Relaxed surfaces of Ta2Ti2C3 (R-3m)

Miller indices refer to the conventional cell with roughly a = 3.1 Å, c = 29.9 Å. A slab's termination, or an adsorbate's site, needn't be the most stable one. Unless it was free, the lattice is the bulk crystal's, which may come from another functional.

A (10-17) slab (12 C, 8 Ta and 8 Ti atoms), relaxed in RPBE:
28
Lattice="3.1272 0 0 -1.5636 11.7695 0 0 0 22.316" pbc="T T F"
C 0 11.718 7.525
Ta 1.564 10.297 7.568
C 1.564 3.068 7.715
Ti 0 1.592 7.774
C 1.564 6.165 7.791
Ti 0 4.547 7.938
Ta 0 7.579 8.02
Ta 0 11.682 9.783
C 0 1.416 9.884
Ti 1.564 2.989 9.979
C 0 4.5 10.027
Ti 1.564 6.01 10.14
C 0 7.596 10.145
Ta 1.564 9.114 10.248
Ta 0 1.338 12.068
C 1.564 2.857 12.171
Ti 0 4.442 12.176
C 1.564 5.952 12.289
Ti 0 7.464 12.337
C 1.564 9.037 12.432
Ta 0 10.54 12.533
Ta 1.564 2.874 14.296
Ti 1.564 5.906 14.378
C 0 4.288 14.525
Ti 1.564 8.861 14.542
C 0 7.385 14.601
Ta 0 0.155 14.748
C 0 10.504 14.791

A (10-17) slab with O added as an adsorbate (24 C, 1 O, 16 Ta and 16 Ti atoms), relaxed in RPBE with the first 28 atoms held:
57
Lattice="6.2543 0 0 -1.5636 11.7695 0 0 0 22.316" pbc="T T F"
Ta 1.564 10.297 6.318
Ta 4.691 10.297 6.318
C 0 11.718 6.275
C 3.127 11.718 6.275
Ti 0 1.592 6.524
Ti 3.127 1.592 6.524
C 1.564 3.068 6.465
C 4.691 3.068 6.465
C 1.564 6.165 6.541
C 4.691 6.165 6.541
Ti 0 4.547 6.688
Ti 3.127 4.547 6.688
Ta 0 7.579 6.77
Ta 3.127 7.579 6.77
Ta 0 11.682 8.533
Ta 3.127 11.682 8.533
C 0 1.416 8.634
C 3.127 1.416 8.634
Ti 1.564 2.989 8.729
Ti 4.691 2.989 8.729
C 0 4.5 8.777
C 3.127 4.5 8.777
Ti 1.564 6.01 8.89
Ti 4.691 6.01 8.89
C 0 7.596 8.895
C 3.127 7.596 8.895
Ta 1.564 9.114 8.998
Ta 4.691 9.114 8.998
Ta -0.004 1.335 10.829
Ta 3.128 1.336 10.828
C 1.563 2.859 10.921
C 4.69 2.861 10.926
Ti -0.007 4.442 10.921
Ti 3.132 4.442 10.921
C 1.564 5.954 11.037
C 4.691 5.951 11.04
Ti 0 7.465 11.084
Ti 3.127 7.466 11.085
C 1.56 9.041 11.178
C 4.694 9.04 11.179
Ta 0.001 10.549 11.294
Ta 3.128 10.551 11.285
Ta 1.562 2.891 13.017
Ta 4.689 2.861 13.085
Ti 1.565 5.916 13.121
Ti 4.689 5.91 13.124
C -0.002 4.289 13.26
C 3.129 4.288 13.259
C 0.001 7.367 13.335
C 3.126 7.369 13.344
Ti 1.555 8.869 13.288
Ti 4.699 8.868 13.289
Ta 3.151 0.145 13.544
Ta 6.234 0.144 13.543
C 3.128 10.422 13.476
C 0.001 10.462 13.579
O 4.691 1.301 14.436
